Relaxed surfaces of NbTiNiCoSi2 (Pmc21)

Miller indices refer to the conventional cell with roughly a = 3.6 Å, b = 7.0 Å, c = 6.2 Å. A slab's termination, or an adsorbate's site, needn't be the most stable one. Unless it was free, the lattice is the bulk crystal's, which may come from another functional.

A (102) slab (10 Co, 10 Nb, 10 Ni, 20 Si and 10 Ti atoms), relaxed in r2SCAN with the first 20 atoms held:
60
Lattice="6.9851 0 0 0 9.5399 0 0 0 25.5734" pbc="T T F"
Nb 0.486 2.857 10.917
Nb 6.499 7.627 10.917
Si 0.907 0.296 11.124
Si 6.078 5.066 11.124
Si 4.414 1.857 12.096
Si 2.571 6.627 12.096
Ti 3.012 4.077 12.29
Ti 3.973 8.847 12.29
Ni 2.21 1.345 12.699
Ni 4.775 6.115 12.699
Co 5.633 3.609 12.842
Co 1.352 8.379 12.842
Nb 6.499 0.861 13.27
Nb 0.486 5.631 13.27
Si 0.907 3.07 13.477
Si 6.078 7.84 13.477
Si 4.414 4.631 14.449
Si 2.571 9.401 14.449
Ti 3.973 2.082 14.643
Ti 3.012 6.852 14.643
Si 2.589 1.047 7.377
Si 4.396 5.817 7.377
Ti 3.898 3.309 7.716
Ti 3.088 8.079 7.716
Ni 4.749 0.577 8.083
Ni 2.236 5.346 8.083
Co 1.394 2.807 8.231
Co 5.591 7.577 8.231
Nb 0.45 0.11 8.589
Si 6.111 2.335 8.61
Nb 6.535 4.88 8.589
Si 0.874 7.105 8.61
Si 2.561 3.89 9.792
Si 4.424 8.66 9.792
Ti 3.005 1.325 9.964
Ti 3.98 6.095 9.964
Ni 4.778 3.33 10.327
Ni 2.207 8.1 10.327
Co 5.657 0.865 10.496
Co 1.328 5.635 10.496
Ni 2.23 4.1 15.051
Ni 4.755 8.87 15.051
Co 1.375 1.621 15.217
Co 5.61 6.391 15.217
Nb 6.52 3.636 15.616
Nb 0.465 8.406 15.616
Si 6.074 1.072 15.78
Si 0.911 5.842 15.78
Si 2.609 2.614 16.947
Si 4.376 7.384 16.947
Ti 3.035 0.064 16.972
Ti 3.95 4.834 16.972
Ni 4.819 2.138 17.311
Ni 2.166 6.908 17.311
Co 1.273 4.377 17.455
Co 5.712 9.147 17.455
Nb 0.449 1.596 17.867
Nb 6.536 6.366 17.867
Si 6.108 3.854 18.258
Si 0.877 8.624 18.258

A (011) slab (6 Co, 6 Nb, 6 Ni, 12 Si and 6 Ti atoms), relaxed in r2SCAN with the first 12 atoms held:
36
Lattice="3.6377 0 0 0 9.3204 0 0 0 27.2422" pbc="T T F"
Si 1.819 5.673 12.015
Nb 0 7.557 12.045
Ti 1.819 3.064 12.241
Ni 0 1.076 12.654
Si 1.819 9.074 13.126
Ni 0 5.041 13.269
Co 1.819 6.829 13.997
Si 0 2.866 14.135
Co 1.819 1.579 14.519
Nb 0 8.872 15.001
Ti 1.819 4.386 15.19
Si 0 6.29 15.228
Si 1.819 1.465 7.329
Nb 0 3.405 7.626
Ti 1.819 8.139 7.753
Ni 0 6.387 8.165
Si 1.819 5.122 8.259
Ni 0 0.954 8.64
Co 1.819 2.738 9.342
Si 0 8.152 9.549
Co 1.819 6.826 9.923
Nb 0 4.806 10.333
Ti 1.819 0.32 10.573
Si 0 2.216 10.606
Si 1.819 0.425 16.654
Nb 0 2.315 16.667
Ti 1.819 7.128 16.907
Ni 0 5.153 17.231
Si 1.819 3.788 17.713
Ni 0 9.127 17.917
Co 1.819 1.615 18.641
Co 1.819 5.576 19.017
Si 0 6.834 18.997
Nb 0 3.829 19.504
Ti 1.819 8.554 19.651
Si 0 1.147 19.882

A (121) slab (10 Co, 10 Nb, 10 Ni, 20 Si and 10 Ti atoms), relaxed in r2SCAN with the first 18 atoms held:
60
Lattice="7.1632 0 0 -3.4685 9.3847 0 0 0 25.3572" pbc="T T F"
Si 0.412 4.572 10.831
Si -2.246 6.99 10.896
Co -0.999 2.81 10.97
Ni 3.75 2.989 12.055
Si 1.567 8.138 12.109
Si 2.377 1.149 12.154
Nb -0.11 0.405 12.353
Ti -1.623 5.006 12.447
Ni 1.092 5.944 12.602
Co 3.506 7.042 12.662
Nb -0.92 8.02 12.87
Ti 1.035 3.244 12.971
Si 5.727 2.479 13.164
Si 3.069 4.897 13.228
Co 4.317 0.717 13.302
Ni 1.903 0.896 14.387
Si -0.281 6.045 14.441
Si -2.939 8.441 14.486
Si 1.578 2.9 7.421
Si -1.193 5.294 7.417
Ni 0.144 7.112 7.646
Nb 3.554 4.519 7.814
Ti 1.997 9.237 7.933
Ni 0.998 0.803 8.019
Co 3.599 1.921 8.102
Nb -0.961 2.814 8.295
Si 2.254 6.676 8.401
Ti -2.459 7.415 8.372
Si -0.494 9.151 8.357
Co 0.82 4.82 8.521
Ni -1.553 5.094 9.728
Si -0.298 0.839 9.821
Si 4.228 3.274 9.899
Nb 1.736 2.492 10.039
Ti 0.225 7.133 10.063
Ni 2.937 8.02 10.267
Co -1.791 9.121 10.283
Nb 4.359 0.686 10.496
Ti 2.851 5.355 10.618
Nb 1.763 7.679 14.712
Ti 3.741 2.972 14.836
Ni -0.775 3.858 14.969
Co 1.669 4.976 15.017
Ti 6.366 1.161 15.283
Nb 4.386 5.903 15.258
Si 3.869 0.384 15.435
Si 1.255 2.813 15.505
Co -1.001 8.001 15.64
Ni 3.778 8.232 16.813
Si 2.364 6.362 16.942
Si 5.138 3.874 16.987
Nb -0.085 5.652 16.965
Ti 1.895 0.815 17.052
Ni 4.511 1.715 17.219
Co -0.085 2.771 17.233
Nb 2.596 3.846 17.378
Ti 1.014 8.512 17.502
Co 4.485 5.913 17.66
Si 6.496 0.743 17.884
Si -1.355 7.74 17.949

A (010) slab (4 Co, 4 Nb, 4 Ni, 8 Si and 4 Ti atoms), relaxed in r2SCAN:
24
Lattice="3.6377 0 0 0 6.1708 0 0 0 27.7884" pbc="T T F"
Ti 1.819 3.08 7.599
Si 0 1.297 7.704
Ni 0 5.291 8.292
Co 1.819 0.932 9.011
Si 1.819 4.833 9.516
Nb 0 2.97 9.866
Nb 0 6.069 10.925
Si 1.819 1.712 11.288
Co 1.819 3.957 11.747
Ni 0 2.225 12.607
Si 0 4.51 12.98
Ti 1.819 0.148 13.395
Ti 1.819 3.233 14.393
Si 0 1.425 14.808
Ni 0 5.311 15.182
Co 1.819 0.872 16.041
Si 1.819 4.797 16.501
Nb 0 2.984 16.864
Nb 0 6.055 17.923
Si 1.819 1.748 18.272
Co 1.819 4.017 18.777
Ni 0 2.206 19.496
Si 0 4.383 20.084
Ti 1.819 6.165 20.19

A (130) slab (12 Co, 12 Nb, 12 Ni, 24 Si and 12 Ti atoms), relaxed in r2SCAN:
72
Lattice="6.1708 0 0 0 12.9572 0 0 0 25.4038" pbc="T T F"
Si 1.456 1.675 7.417
Si 1.643 8.154 7.495
Ti 0.07 12.491 7.64
Nb 3.085 5.996 7.66
Si 4.788 4.101 7.847
Co 0.905 3.849 7.887
Ni 2.193 10.336 7.888
Si 4.476 10.631 7.864
Ni 5.401 1.904 7.967
Co 3.86 8.446 8.053
Nb 6.072 6.346 8.239
Ti 3.162 12.854 8.264
Nb 2.969 2.799 9.239
Ti 0.086 9.254 9.27
Co 0.876 0.81 9.598
Si 1.69 5.12 9.621
Si 1.391 11.569 9.606
Ni 2.19 7.346 9.699
Si 4.779 1.043 9.945
Co 3.941 5.302 9.923
Si 4.5 7.484 9.946
Ni 5.284 11.75 9.881
Nb 6.028 3.367 10.161
Ti 3.225 9.814 10.157
Ti 0.112 6.231 11.325
Nb 2.968 12.714 11.301
Si 1.7 2.035 11.477
Si 1.398 8.519 11.528
Ni 2.222 4.241 11.613
Co 0.847 10.69 11.571
Ni 5.275 8.696 11.81
Co 3.949 2.263 11.855
Si 4.509 4.457 11.959
Si 4.765 10.937 11.962
Nb 6.043 0.278 12.114
Ti 3.216 6.755 12.128
Ti 0.131 3.139 13.276
Nb 2.958 9.616 13.29
Si 1.424 5.436 13.444
Si 1.68 11.914 13.442
Co 0.864 7.631 13.549
Ni 2.19 1.197 13.594
Ni 5.307 5.652 13.79
Co 3.932 12.161 13.833
Si 4.483 1.374 13.875
Si 4.786 7.858 13.927
Ti 3.197 3.663 14.079
Nb 6.053 10.136 14.102
Ti 0.14 0.08 15.247
Nb 2.942 6.526 15.243
Si 1.414 2.409 15.458
Co 0.855 4.591 15.481
Si 1.693 8.85 15.458
Ni 2.198 11.101 15.522
Ni 5.275 2.547 15.704
Si 4.776 4.773 15.783
Co 3.962 9.083 15.806
Si 4.477 11.282 15.798
Ti 3.171 0.64 16.134
Nb 6.054 7.094 16.165
Ti 0.077 9.996 17.139
Nb 2.986 3.547 17.164
Co 0.774 1.448 17.351
Ni 2.315 7.99 17.436
Co 3.991 6.044 17.517
Si 1.391 12.219 17.54
Ni 5.278 12.514 17.515
Si 1.703 5.792 17.557
Nb 0 3.897 17.744
Ti 3.155 10.359 17.764
Si 4.729 1.739 17.909
Si 4.541 8.218 17.986
